Relaxed point defects in BaInScSe4 (Pnma)

Each is one defect in a periodic cell, named by the atoms that it adds and removes. Nearby atoms may have rearranged, and its site needn't be the most stable one. Unless it was free, the lattice is the bulk crystal's, which may come from another functional.

One Se vacancy (Ba12In12Sc12Se47, charge +2), relaxed in r2SCAN+rVV10:
83
Lattice="0 -12.1688 0 -12.4741 0 0 0 0 -14.5" pbc="T T T"
Se -4.712 -11.154 -14.167
Se -4.705 -7.093 -14.164
Se -4.706 -3.048 -14.167
Se -1.011 -11.157 -13.406
Se -1.001 -7.108 -13.352
Se -1.001 -3.036 -13.351
In -7.207 -11.155 -13.07
In -7.203 -7.084 -13.062
In -7.202 -3.052 -13.061
Sc -11.701 -9.138 -12.982
Sc -11.7 -1.004 -12.983
Sc -11.702 -5.071 -12.929
Se -9.946 -11.157 -12.314
Se -9.952 -7.108 -12.301
Se -9.952 -3.037 -12.3
Ba -3.242 -9.114 -12.11
Ba -3.237 -5.072 -12.071
Ba -3.24 -1.027 -12.11
Se -6.566 -9.115 -11.345
Se -6.559 -5.068 -11.327
Se -6.565 -1.021 -11.344
Se -0.277 -9.185 -10.377
Se -0.321 -5.067 -10.392
Se -0.273 -0.955 -10.379
Ba -9.454 -9.11 -9.735
Ba -9.476 -5.072 -9.678
Ba -9.453 -1.033 -9.735
Se -3.844 -11.156 -9.522
Se -3.707 -7.122 -9.425
Se -3.703 -3.021 -9.427
In -1.301 -11.153 -8.85
Sc -5.537 -9.077 -8.811
Sc -5.466 -5.072 -8.809
Sc -5.534 -1.064 -8.811
In -0.978 -7.107 -8.703
In -0.977 -3.024 -8.702
Se -7.267 -7.083 -8.351
Se -7.356 -11.157 -8.339
Se -7.266 -3.059 -8.35
Se -10.939 -7.153 -7.602
Se -10.937 -2.989 -7.601
Se -1.364 -9.231 -6.91
Se -1.466 -5.066 -6.888
Se -1.36 -0.902 -6.906
Se -5.223 -9.139 -6.175
Se -5.214 -5.072 -6.157
Se -5.223 -1.004 -6.175
In -11.421 -5.071 -5.854
Sc -6.991 -11.157 -5.701
Sc -6.983 -7.088 -5.698
Sc -6.982 -3.058 -5.698
In -11.483 -8.956 -5.587
In -11.482 -1.186 -5.586
Se -8.791 -9.145 -5.084
Se -8.793 -0.997 -5.087
Se -8.75 -5.071 -5.045
Ba -2.997 -7.113 -4.855
Ba -2.996 -3.022 -4.856
Ba -3.022 -11.154 -4.801
Se -12.073 -11.155 -4.154
Se -12.176 -6.999 -4.034
Se -12.177 -3.14 -4.032
Se -5.929 -11.155 -3.179
Se -5.915 -7.108 -3.19
Se -5.914 -3.039 -3.188
Ba -9.226 -11.155 -2.388
Ba -9.243 -7.089 -2.398
Ba -9.243 -3.052 -2.397
Se -2.509 -9.132 -2.216
Se -2.542 -5.069 -2.219
Se -2.51 -1.009 -2.215
Sc -0.762 -11.158 -1.543
In -5.255 -9.124 -1.464
Sc -0.809 -7.088 -1.493
In -5.258 -5.075 -1.471
Sc -0.809 -3.053 -1.493
In -5.255 -1.018 -1.464
Se -11.482 -9.119 -1.125
Se -11.488 -5.071 -1.069
Se -11.48 -1.022 -1.126
Se -7.75 -9.119 -0.354
Se -7.753 -5.07 -0.36
Se -7.751 -1.024 -0.354

One Se vacancy (Ba12In12Sc12Se47, charge -2), relaxed in r2SCAN+rVV10:
83
Lattice="0 -12.1688 0 -12.4741 0 0 0 0 -14.5" pbc="T T T"
Se -4.754 -11.155 -14.073
Se -4.749 -7.074 -14.111
Se -4.752 -3.04 -14.103
Se -1.034 -11.148 -13.387
Se -1.026 -7.091 -13.416
Se -1.028 -3.027 -13.417
In -7.276 -7.081 -13.06
In -7.283 -3.036 -13.055
In -7.282 -11.153 -13.043
Sc -11.747 -9.125 -12.938
Sc -11.756 -5.061 -12.935
Sc -11.738 -0.997 -12.939
Se -9.989 -7.101 -12.269
Se -9.98 -11.154 -12.229
Se -9.994 -3.014 -12.236
Ba -3.255 -9.088 -12.105
Ba -3.251 -5.064 -12.073
Ba -3.258 -1.036 -12.089
Se -6.641 -9.103 -11.331
Se -6.588 -5.059 -11.334
Se -6.681 -1.021 -11.312
Se -0.34 -9.185 -10.373
Se -0.399 -5.064 -10.438
Se -0.34 -0.948 -10.369
Ba -9.495 -5.082 -9.701
Se -3.938 -11.148 -9.62
Ba -9.535 -9.116 -9.607
Se -3.749 -7.098 -9.462
Se -3.752 -3.032 -9.464
Ba -9.582 -0.983 -9.512
In -1.429 -11.144 -8.789
Sc -5.563 -9.057 -8.809
Sc -5.493 -5.057 -8.796
Sc -5.578 -1.066 -8.802
In -0.947 -7.104 -8.664
In -0.946 -3.032 -8.661
Se -7.353 -11.144 -8.284
Se -7.282 -7.076 -8.319
Se -7.294 -3.054 -8.319
Se -10.943 -3.185 -7.651
Se -10.952 -7.044 -7.649
Se -1.508 -9.192 -6.966
Se -1.562 -0.942 -6.981
Se -1.527 -5.07 -6.88
In -11.178 -9.774 -6.358
Se -5.14 -9.129 -6.201
Se -5.17 -5.076 -6.153
Se -5.138 -1.004 -6.207
In -11.318 -0.816 -5.941
Sc -6.941 -7.129 -5.658
In -11.495 -5.127 -5.715
Sc -6.932 -3.025 -5.659
Sc -6.898 -11.158 -5.635
Se -8.586 -9.139 -4.978
Se -8.707 -5.072 -5.035
Ba -2.944 -3.006 -4.852
Se -8.53 -1.01 -4.934
Ba -2.925 -11.142 -4.776
Ba -2.931 -7.126 -4.841
Se -12.137 -7.187 -4.101
Se -12.124 -2.975 -4.109
Se -12.212 -11.059 -3.977
Se -5.852 -7.09 -3.158
Se -5.845 -3.044 -3.153
Se -5.842 -11.147 -3.127
Ba -9.262 -11.139 -2.462
Ba -9.251 -7.105 -2.477
Ba -9.233 -3.029 -2.463
Se -2.526 -9.099 -2.151
Se -2.492 -5.057 -2.212
Se -2.519 -1.022 -2.169
Sc -0.723 -11.148 -1.585
Sc -0.7 -7.081 -1.623
Sc -0.714 -3.039 -1.606
In -5.204 -5.062 -1.458
In -5.211 -9.117 -1.432
In -5.225 -1.009 -1.43
Se -11.429 -5.059 -1.076
Se -11.427 -1.012 -1.051
Se -11.422 -9.105 -1.033
Se -7.751 -9.123 -0.375
Se -7.756 -5.059 -0.386
Se -7.767 -1.003 -0.375

One Ba vacancy (Ba11In12Sc12Se48, charge -2), relaxed in r2SCAN+rVV10:
83
Lattice="0 -12.1688 0 -12.4741 0 0 0 0 -14.5" pbc="T T T"
Se -4.732 -11.155 -14.123
Se -4.727 -7.096 -14.136
Se -4.731 -3.048 -14.141
Se -1.01 -11.157 -13.449
Se -1.006 -7.088 -13.391
Se -1.009 -3.058 -13.389
In -7.228 -11.156 -13.054
In -7.228 -7.093 -13.057
In -7.231 -3.043 -13.056
Sc -11.727 -9.142 -12.956
Sc -11.727 -1.004 -12.961
Sc -11.725 -5.073 -12.928
Se -9.956 -11.16 -12.303
Se -9.96 -7.1 -12.295
Se -9.961 -3.046 -12.292
Ba -3.224 -9.13 -12.098
Ba -3.238 -5.074 -12.072
Ba -3.225 -1.011 -12.1
Se -6.576 -9.122 -11.34
Se -6.578 -5.069 -11.336
Se -6.576 -1.016 -11.338
Se -0.322 -9.133 -10.437
Se -0.348 -5.07 -10.372
Se -0.32 -1.018 -10.442
Ba -9.473 -9.125 -9.675
Ba -9.479 -5.075 -9.669
Ba -9.472 -1.018 -9.673
Se -3.738 -11.157 -9.513
Se -3.736 -7.102 -9.474
Se -3.734 -3.042 -9.475
Sc -5.485 -9.14 -8.784
Sc -5.474 -5.072 -8.786
Sc -5.483 -1.005 -8.785
In -1.006 -11.161 -8.701
In -0.999 -7.132 -8.639
In -0.996 -3.007 -8.635
Se -7.255 -7.089 -8.366
Se -7.255 -3.055 -8.366
Se -7.261 -11.157 -8.349
Se -10.942 -11.155 -7.644
Se -10.941 -7.098 -7.601
Se -10.936 -3.05 -7.601
Se -1.531 -9.168 -6.92
Se -1.535 -0.975 -6.912
Se -1.532 -5.07 -6.831
Se -5.208 -9.136 -6.173
Se -5.203 -1.006 -6.176
Se -5.188 -5.071 -6.142
In -11.514 -9.151 -5.812
In -11.488 -5.073 -5.785
In -11.512 -0.993 -5.812
Sc -6.893 -11.158 -5.68
Sc -6.962 -7.129 -5.719
Sc -6.96 -3.011 -5.719
Se -8.736 -9.131 -5.065
Se -8.742 -5.068 -5.053
Se -8.74 -1.013 -5.065
Ba -2.992 -7.268 -4.798
Ba -2.994 -2.873 -4.801
Se -12.104 -11.155 -4.106
Se -12.141 -7.108 -4.079
Se -12.142 -3.032 -4.079
Se -5.901 -11.155 -3.166
Se -5.91 -7.107 -3.168
Se -5.909 -3.044 -3.165
Ba -9.229 -11.153 -2.444
Ba -9.243 -7.109 -2.446
Ba -9.245 -3.032 -2.445
Se -2.509 -5.064 -2.237
Se -2.515 -9.1 -2.11
Se -2.516 -1.042 -2.113
Sc -0.826 -11.157 -1.666
In -5.229 -9.152 -1.486
Sc -0.768 -7.107 -1.548
In -5.221 -5.077 -1.468
Sc -0.761 -3.027 -1.546
In -5.231 -0.991 -1.487
Se -11.467 -9.131 -1.105
Se -11.452 -5.072 -1.082
Se -11.459 -1.004 -1.109
Se -7.747 -9.12 -0.365
Se -7.748 -5.069 -0.383
Se -7.75 -1.025 -0.367

One Sc vacancy (Ba12In12Sc11Se48, charge -3), relaxed in r2SCAN+rVV10:
83
Lattice="0 -12.1688 0 -12.4741 0 0 0 0 -14.5" pbc="T T T"
Se -4.705 -7.124 -14.16
Se -4.704 -3.013 -14.163
Se -4.702 -11.153 -14.047
Se -1.032 -11.155 -13.42
Se -1.023 -7.109 -13.407
Se -1.023 -3.032 -13.406
In -7.206 -7.116 -13.064
In -7.206 -3.017 -13.065
In -7.226 -11.155 -13.022
Sc -11.729 -9.139 -12.951
Sc -11.727 -1.001 -12.953
Sc -11.733 -5.072 -12.941
Se -9.977 -11.156 -12.274
Se -9.977 -7.107 -12.3
Se -9.975 -3.037 -12.3
Ba -3.25 -5.071 -12.104
Ba -3.233 -9.124 -12.035
Ba -3.233 -1.015 -12.037
Se -6.553 -5.065 -11.351
Se -6.57 -9.1 -11.34
Se -6.569 -1.037 -11.339
Se -0.317 -9.133 -10.414
Se -0.354 -5.07 -10.436
Se -0.316 -1.012 -10.415
Ba -9.462 -5.072 -9.7
Ba -9.432 -9.148 -9.638
Ba -9.43 -0.994 -9.638
Se -3.723 -7.09 -9.482
Se -3.723 -3.052 -9.484
Se -3.672 -11.158 -9.415
Sc -5.479 -5.07 -8.782
In -0.959 -11.158 -8.659
Sc -5.511 -9.184 -8.712
In -1.025 -7.099 -8.7
In -1.024 -3.04 -8.697
Sc -5.511 -0.961 -8.711
Se -7.216 -11.155 -8.408
Se -7.257 -7.082 -8.369
Se -7.259 -3.061 -8.368
Se -10.981 -7.072 -7.661
Se -10.979 -3.068 -7.658
Se -10.933 -11.154 -7.601
Se -1.45 -9.111 -6.853
Se -1.502 -5.068 -6.88
Se -1.451 -1.028 -6.851
Se -5.197 -9.017 -6.157
Se -5.194 -1.124 -6.157
Se -5.256 -5.073 -6.146
In -11.398 -9.087 -5.761
In -11.43 -5.07 -5.8
In -11.399 -1.048 -5.76
Sc -7.007 -7.163 -5.707
Sc -7.004 -2.979 -5.705
Se -8.826 -9.018 -5.034
Se -8.757 -5.069 -5.033
Se -8.826 -1.123 -5.034
Ba -3.144 -11.155 -4.921
Ba -3.034 -7.089 -4.833
Ba -3.036 -3.048 -4.831
Se -12.197 -11.151 -4.105
Se -12.2 -7.058 -4.072
Se -12.199 -3.075 -4.072
Se -5.853 -11.155 -3.143
Se -5.927 -7.102 -3.143
Se -5.927 -3.041 -3.142
Ba -9.149 -11.152 -2.654
Ba -9.256 -7.1 -2.435
Ba -9.254 -3.039 -2.434
Se -2.499 -9.132 -2.219
Se -2.518 -5.066 -2.173
Se -2.5 -1.004 -2.216
Sc -0.741 -11.155 -1.599
Sc -0.753 -7.12 -1.569
Sc -0.75 -3.011 -1.568
In -5.262 -9.195 -1.467
In -5.253 -5.073 -1.466
In -5.264 -0.944 -1.465
Se -11.434 -9.143 -1.103
Se -11.471 -5.068 -1.085
Se -11.429 -0.992 -1.104
Se -7.773 -9.151 -0.36
Se -7.776 -0.989 -0.362
Se -7.757 -5.069 -0.346

One In vacancy (Ba12In11Sc12Se48, charge -3), relaxed in r2SCAN+rVV10:
83
Lattice="0 -12.1688 0 -12.4741 0 0 0 0 -14.5" pbc="T T T"
Se -4.673 -11.155 -14.22
Se -4.691 -7.077 -14.15
Se -4.695 -3.066 -14.153
Se -1.066 -11.155 -13.433
Se -1.037 -7.102 -13.408
Se -1.035 -3.04 -13.407
In -7.197 -7.194 -13.024
In -7.199 -2.942 -13.017
Sc -11.734 -9.193 -12.937
Sc -11.739 -5.073 -12.947
Sc -11.735 -0.942 -12.936
Se -10.079 -11.155 -12.292
Se -9.998 -7.101 -12.295
Se -9.999 -3.043 -12.294
Ba -3.314 -9.159 -12.121
Ba -3.24 -5.073 -12.079
Ba -3.314 -0.983 -12.121
Se -6.529 -9.136 -11.295
Se -6.569 -5.07 -11.334
Se -6.524 -0.995 -11.293
Se -0.384 -9.126 -10.413
Se -0.34 -5.071 -10.406
Se -0.382 -1.021 -10.414
Ba -9.429 -9.156 -9.766
Ba -9.428 -0.991 -9.768
Ba -9.471 -5.07 -9.706
Se -3.703 -11.154 -9.441
Se -3.709 -7.079 -9.446
Se -3.707 -3.067 -9.449
Sc -5.515 -9.098 -8.889
Sc -5.51 -1.041 -8.891
Sc -5.506 -5.071 -8.821
In -1.007 -11.159 -8.708
In -1.009 -7.109 -8.702
In -1.009 -3.034 -8.701
Se -7.258 -11.158 -8.328
Se -7.279 -7.079 -8.317
Se -7.275 -3.06 -8.314
Se -10.944 -11.155 -7.655
Se -10.952 -7.114 -7.642
Se -10.952 -3.03 -7.641
Se -1.5 -9.13 -6.859
Se -1.483 -5.07 -6.874
Se -1.501 -1.012 -6.856
Se -5.214 -9.121 -6.176
Se -5.203 -5.069 -6.16
Se -5.213 -1.022 -6.179
In -11.445 -9.139 -5.805
In -11.435 -5.071 -5.81
In -11.446 -1 -5.806
Sc -6.981 -11.159 -5.69
Sc -6.966 -7.111 -5.68
Sc -6.966 -3.031 -5.676
Se -8.744 -9.13 -5.013
Se -8.729 -5.071 -5.035
Se -8.747 -1.011 -5.013
Ba -3.013 -11.155 -4.823
Ba -2.996 -7.1 -4.825
Ba -2.996 -3.038 -4.824
Se -12.098 -11.153 -4.079
Se -12.115 -7.099 -4.097
Se -12.112 -3.038 -4.097
Se -5.909 -11.155 -3.197
Se -5.874 -7.11 -3.175
Se -5.873 -3.042 -3.17
Ba -9.213 -7.088 -2.381
Ba -9.211 -3.053 -2.381
Ba -9.177 -11.155 -2.279
Se -2.498 -9.112 -2.246
Se -2.508 -5.066 -2.222
Se -2.501 -1.026 -2.246
Sc -0.775 -11.157 -1.567
Sc -0.763 -7.111 -1.558
Sc -0.76 -3.024 -1.556
In -5.353 -9.178 -1.361
In -5.294 -5.077 -1.445
In -5.35 -0.965 -1.362
Se -11.473 -9.123 -1.101
Se -11.471 -5.069 -1.093
Se -11.469 -1.015 -1.099
Se -7.801 -9.071 -0.35
Se -7.755 -5.069 -0.299
Se -7.798 -1.072 -0.349

One interstitial Se atom (Ba12In12Sc12Se49, charge -2), loosely relaxed in r2SCAN+rVV10:
85
Lattice="0 -12.1688 0 -12.4741 0 0 0 0 -14.5" pbc="T T T"
Se -4.735 -3.05 -14.284
Se -4.783 -11.105 -14.223
Se -4.784 -7.144 -14.223
Se -1.013 -11.123 -13.445
Se -1.014 -7.131 -13.449
Se -1.027 -3.046 -13.44
In -7.313 -11.145 -13.1
In -7.312 -7.109 -13.101
In -7.167 -3.041 -13.055
Sc -11.737 -9.128 -12.943
Sc -11.744 -5.066 -12.944
Sc -11.746 -1.022 -12.943
Se -10.023 -11.15 -12.296
Se -10.023 -7.107 -12.298
Ba -3.245 -5.164 -12.29
Se -9.985 -3.044 -12.323
Ba -3.254 -0.928 -12.312
Ba -3.246 -9.129 -12.096
Se -6.557 -9.126 -11.387
Se -6.676 -5.161 -11.434
Se -6.669 -0.919 -11.431
Se -4.521 -3.039 -10.621
Se -0.338 -9.133 -10.421
Se -0.406 -5.05 -10.435
Se -0.412 -1.043 -10.437
Ba -9.429 -9.125 -9.692
Ba -9.485 -5.079 -9.692
Ba -9.482 -1.009 -9.694
Se -3.696 -11.187 -9.508
Se -3.695 -7.067 -9.506
Sc -5.484 -9.127 -8.862
Sc -5.35 -4.871 -8.869
Sc -5.342 -1.208 -8.871
In -1.021 -11.175 -8.708
In -1.022 -7.089 -8.709
In -1.009 -3.046 -8.654
Se -7.207 -11.186 -8.422
Se -7.204 -7.065 -8.421
Se -7.32 -3.043 -8.343
Se -3.577 -3.044 -7.911
Se -10.941 -11.13 -7.66
Se -10.945 -7.127 -7.659
Se -10.97 -3.043 -7.635
Se -1.529 -9.129 -6.893
Se -1.383 -5.162 -6.76
Se -1.387 -0.925 -6.759
Se -5.236 -9.127 -6.21
Se -5.292 -5.136 -6.106
Se -5.288 -0.95 -6.107
Sc -7.028 -11.139 -5.788
In -11.495 -9.129 -5.842
Sc -7.03 -7.12 -5.787
In -11.405 -5.101 -5.787
In -11.406 -0.983 -5.789
Sc -6.972 -3.044 -5.733
Se -8.78 -9.129 -5.067
Se -8.76 -5.069 -5.055
Se -8.759 -1.014 -5.053
Ba -3.027 -11.146 -4.828
Ba -3.029 -7.107 -4.831
Ba -2.994 -3.043 -4.788
Se -12.124 -11.117 -4.073
Se -12.123 -7.137 -4.078
Se -12.125 -3.04 -4.08
Se -5.944 -11.132 -3.212
Se -5.945 -7.13 -3.215
Se -5.947 -3.044 -3.218
Ba -9.254 -11.154 -2.458
Ba -9.254 -7.101 -2.461
Ba -9.261 -3.042 -2.446
Se -2.512 -9.126 -2.227
Se -2.51 -5.092 -2.198
Se -2.512 -0.992 -2.191
Sc -0.743 -11.138 -1.585
Sc -0.745 -7.116 -1.589
Sc -0.746 -3.045 -1.588
In -5.299 -9.128 -1.509
In -5.3 -5.09 -1.523
In -5.303 -1.001 -1.519
Se -11.445 -9.125 -1.095
Se -11.461 -5.079 -1.1
Se -11.462 -1.007 -1.098
Se -7.826 -9.127 -0.383
Se -7.793 -5.063 -0.428
Se -7.795 -1.025 -0.43

One interstitial Ba atom (Ba13In12Sc12Se48, charge +2), loosely relaxed in r2SCAN+rVV10:
85
Lattice="0 -12.1688 0 -12.4741 0 0 0 0 -14.5" pbc="T T T"
Se -4.322 -3.028 -14.34
Se -4.706 -11.148 -14.182
Se -4.708 -7.073 -14.177
Ba -9.65 -3.008 -14.101
Se -1.1 -11.076 -13.418
Se -1.091 -7.14 -13.418
Se -1.021 -3.026 -13.416
In -7.219 -11.133 -13.105
In -7.217 -7.108 -13.095
In -6.485 -3.053 -13.05
Sc -11.734 -9.111 -12.913
Sc -11.954 -5.192 -12.717
Sc -11.966 -0.854 -12.712
Se -9.98 -11.2 -12.308
Se -9.978 -7.032 -12.305
Ba -3.3 -9.112 -12.062
Ba -3.258 -5.096 -12.038
Ba -3.266 -0.96 -12.044
Se -6.62 -9.12 -11.372
Se -6.614 -5.063 -11.359
Se -10.665 -3.031 -11.439
Se -6.629 -1.017 -11.377
Se -0.365 -9.116 -10.413
Se -0.487 -5.152 -10.288
Se -0.493 -0.908 -10.289
Ba -9.509 -9.113 -9.682
Se -3.77 -11.123 -9.452
Ba -9.493 -5.122 -9.505
Se -3.754 -3.03 -9.479
Ba -9.497 -0.94 -9.5
Se -3.766 -7.108 -9.448
Sc -5.499 -9.112 -8.819
Sc -5.472 -5.077 -8.792
Sc -5.48 -0.989 -8.8
In -1.082 -11.079 -8.641
In -1.074 -7.15 -8.64
In -1.065 -3.029 -8.635
Se -7.248 -11.128 -8.395
Se -7.249 -7.102 -8.389
Se -7.238 -3.033 -8.411
Se -11.022 -11.097 -7.579
Se -11.017 -7.129 -7.578
Se -11.029 -3.028 -7.573
Se -1.568 -5.073 -6.852
Se -1.569 -0.982 -6.852
Se -1.54 -9.113 -6.835
Se -5.215 -9.108 -6.189
Se -5.214 -5.074 -6.173
Se -5.212 -0.978 -6.181
Sc -6.985 -11.106 -5.752
In -11.464 -9.11 -5.759
In -11.539 -5.075 -5.811
Sc -6.925 -3.024 -5.811
In -11.543 -0.978 -5.812
Sc -6.988 -7.115 -5.748
Se -8.735 -5.086 -5.2
Se -8.735 -0.961 -5.206
Se -8.736 -9.108 -5.038
Ba -2.995 -3.025 -4.858
Ba -3.014 -11.122 -4.827
Ba -3.011 -7.096 -4.824
Se -12.122 -11.134 -4.06
Se -12.117 -7.08 -4.059
Se -12.164 -3.024 -4.078
Se -5.904 -11.104 -3.215
Se -5.907 -7.115 -3.205
Se -5.853 -3.028 -3.229
Ba -9.181 -3.024 -2.893
Ba -9.215 -11.155 -2.447
Ba -9.214 -7.058 -2.439
Se -2.42 -5.077 -2.281
Se -2.422 -0.968 -2.282
Se -2.51 -9.107 -2.204
Sc -0.737 -11.071 -1.572
Sc -0.736 -7.138 -1.574
In -5.077 -5.11 -1.614
Sc -0.739 -3.022 -1.559
In -5.077 -0.94 -1.621
In -5.242 -9.11 -1.458
Se -11.422 -9.105 -1.069
Se -11.456 -5.09 -1.026
Se -11.464 -0.95 -1.032
Se -7.53 -1.043 -0.472
Se -7.766 -9.111 -0.395
Se -7.536 -4.999 -0.445

One interstitial Sc atom (Ba12In12Sc13Se48, charge +3), loosely relaxed in r2SCAN+rVV10:
85
Lattice="0 -12.1688 0 -12.4741 0 0 0 0 -14.5" pbc="T T T"
Se -4.524 -11.179 -14.269
Se -4.527 -3.033 -14.266
Se -4.758 -7.103 -14.172
Se -1.149 -11.112 -13.419
Se -1.093 -7.109 -13.415
Se -1.141 -3.096 -13.413
Sc -9.165 -1.018 -13.385
In -6.831 -10.959 -13.157
In -6.836 -3.254 -13.16
In -7.277 -7.107 -13.096
Sc -11.825 -9.076 -12.921
Sc -11.825 -5.143 -12.919
Sc -12.171 -1.014 -12.781
Se -9.997 -7.107 -12.293
Se -10.164 -11.179 -12.196
Se -10.159 -3.034 -12.207
Ba -3.283 -9.098 -12.028
Ba -3.282 -5.112 -12.028
Ba -3.378 -1.024 -12.013
Se -6.957 -1.019 -11.627
Se -6.608 -9.096 -11.33
Se -6.61 -5.115 -11.333
Se -0.374 -9.138 -10.4
Se -0.375 -5.077 -10.399
Se -0.477 -1.026 -10.313
Ba -9.509 -9.129 -9.632
Ba -9.509 -5.083 -9.633
Se -3.795 -11.174 -9.46
Se -3.794 -3.035 -9.456
Ba -9.595 -1.022 -9.491
Se -3.739 -7.107 -9.409
Sc -5.489 -9.125 -8.773
Sc -5.486 -5.083 -8.776
In -0.995 -7.106 -8.687
Sc -5.479 -1.017 -8.653
In -1.071 -11.128 -8.638
In -1.069 -3.087 -8.635
Se -7.263 -11.192 -8.403
Se -7.265 -7.104 -8.398
Se -7.259 -3.019 -8.403
Se -11.026 -11.134 -7.57
Se -10.97 -7.105 -7.596
Se -11.021 -3.076 -7.574
Se -1.546 -9.114 -6.871
Se -1.548 -5.099 -6.87
Se -1.548 -1.018 -6.858
Se -5.24 -9.132 -6.162
Se -5.241 -5.08 -6.163
Se -5.22 -1.025 -6.099
In -11.505 -9.114 -5.78
Sc -7.012 -7.105 -5.751
In -11.505 -5.09 -5.781
In -11.512 -1.02 -5.782
Sc -7.005 -11.15 -5.745
Sc -7.008 -3.069 -5.743
Se -8.75 -9.128 -5.102
Se -8.753 -5.087 -5.1
Se -8.756 -1.02 -5.118
Ba -2.98 -11.139 -4.84
Ba -3.023 -7.105 -4.826
Ba -2.978 -3.071 -4.839
Se -12.139 -11.161 -4.054
Se -12.139 -7.1 -4.065
Se -12.139 -3.044 -4.049
Se -5.86 -11.146 -3.21
Se -5.931 -7.106 -3.201
Se -5.86 -3.07 -3.212
Ba -9.237 -11.134 -2.555
Ba -9.235 -3.079 -2.557
Ba -9.237 -7.108 -2.461
Se -2.322 -1.016 -2.281
Se -2.475 -9.119 -2.218
Se -2.469 -5.089 -2.217
In -4.939 -1.024 -1.68
Sc -0.734 -7.105 -1.563
Sc -0.696 -11.082 -1.546
In -5.203 -9.097 -1.532
In -5.201 -5.116 -1.535
Sc -0.696 -3.122 -1.539
Se -11.42 -9.125 -1.049
Se -11.424 -5.085 -1.049
Se -11.266 -1.021 -0.835
Se -7.523 -1.021 -0.732
Se -7.74 -9.181 -0.388
Se -7.739 -5.036 -0.39

One interstitial In atom (Ba12In13Sc12Se48, charge +3), loosely relaxed in r2SCAN+rVV10:
85
Lattice="0 -12.1688 0 -12.4741 0 0 0 0 -14.5" pbc="T T T"
Se -4.758 -11.156 -14.128
Se -4.759 -7.098 -14.13
Se -4.968 -3.042 -13.828
In -7.73 -3.05 -13.655
Se -0.967 -11.129 -13.402
Se -0.969 -7.126 -13.402
Se -1 -3.045 -13.38
In -7.306 -11.019 -13.189
In -7.305 -7.235 -13.188
Sc -11.701 -5.108 -12.976
Sc -11.699 -0.981 -12.975
Sc -11.662 -9.125 -12.949
Se -9.91 -11.169 -12.309
Se -9.911 -7.089 -12.303
Se -9.906 -3.045 -12.23
Ba -3.227 -9.126 -12.075
Ba -3.109 -5.182 -12.084
Ba -3.105 -0.905 -12.085
Se -6.584 -9.123 -11.361
Se -6.562 -5.414 -11.178
In -5.872 -3.037 -11.208
Se -6.55 -0.66 -11.173
Se -0.301 -9.13 -10.423
Se -0.251 -5.076 -10.431
Se -0.25 -1.017 -10.429
Ba -9.469 -9.127 -9.653
Ba -9.451 -5.106 -9.593
Se -3.791 -3.042 -9.569
Ba -9.447 -0.98 -9.594
Se -3.661 -11.122 -9.419
Se -3.664 -7.131 -9.423
Sc -5.438 -9.125 -8.761
In -0.94 -11.146 -8.684
In -0.939 -7.112 -8.686
Sc -5.419 -5.234 -8.659
In -0.736 -3.045 -8.712
Sc -5.42 -0.847 -8.655
Se -7.167 -3.042 -8.383
Se -7.237 -11.1 -8.28
Se -7.237 -7.151 -8.284
Se -10.944 -11.156 -7.575
Se -10.943 -7.101 -7.577
Se -10.835 -3.042 -7.538
Se -1.532 -5.018 -6.973
Se -1.53 -1.066 -6.971
Se -1.507 -9.127 -6.896
Se -5.184 -9.128 -6.13
Se -5.211 -5.066 -6.069
Se -5.21 -1.021 -6.064
In -11.506 -9.126 -5.798
In -11.519 -5.078 -5.792
In -11.518 -1.005 -5.788
Sc -6.977 -11.132 -5.658
Sc -6.977 -7.128 -5.661
Sc -6.978 -3.046 -5.695
Se -8.76 -9.128 -5.093
Se -8.732 -5.072 -5.097
Se -8.733 -1.015 -5.094
Ba -2.98 -11.164 -4.835
Ba -2.981 -7.091 -4.839
Ba -2.976 -3.043 -4.801
Se -12.198 -11.161 -4.093
Se -12.201 -7.087 -4.095
Se -12.185 -3.042 -4.092
Se -5.897 -11.125 -3.176
Se -5.896 -7.139 -3.18
Se -5.865 -3.047 -3.065
Ba -9.32 -7.123 -2.553
Ba -9.294 -3.043 -2.582
Ba -9.317 -11.135 -2.549
Se -2.502 -9.126 -2.197
Se -2.525 -5.055 -2.135
Se -2.526 -1.031 -2.133
Sc -0.751 -11.152 -1.548
In -5.172 -9.13 -1.48
Sc -0.751 -7.104 -1.548
In -5.192 -5.159 -1.515
Sc -0.741 -3.045 -1.52
In -5.19 -0.936 -1.508
Se -11.46 -9.127 -1.105
Se -11.443 -5.064 -1.106
Se -11.444 -1.022 -1.105
Se -7.763 -9.127 -0.517
Se -7.769 -5.191 -0.529
Se -7.766 -0.902 -0.524
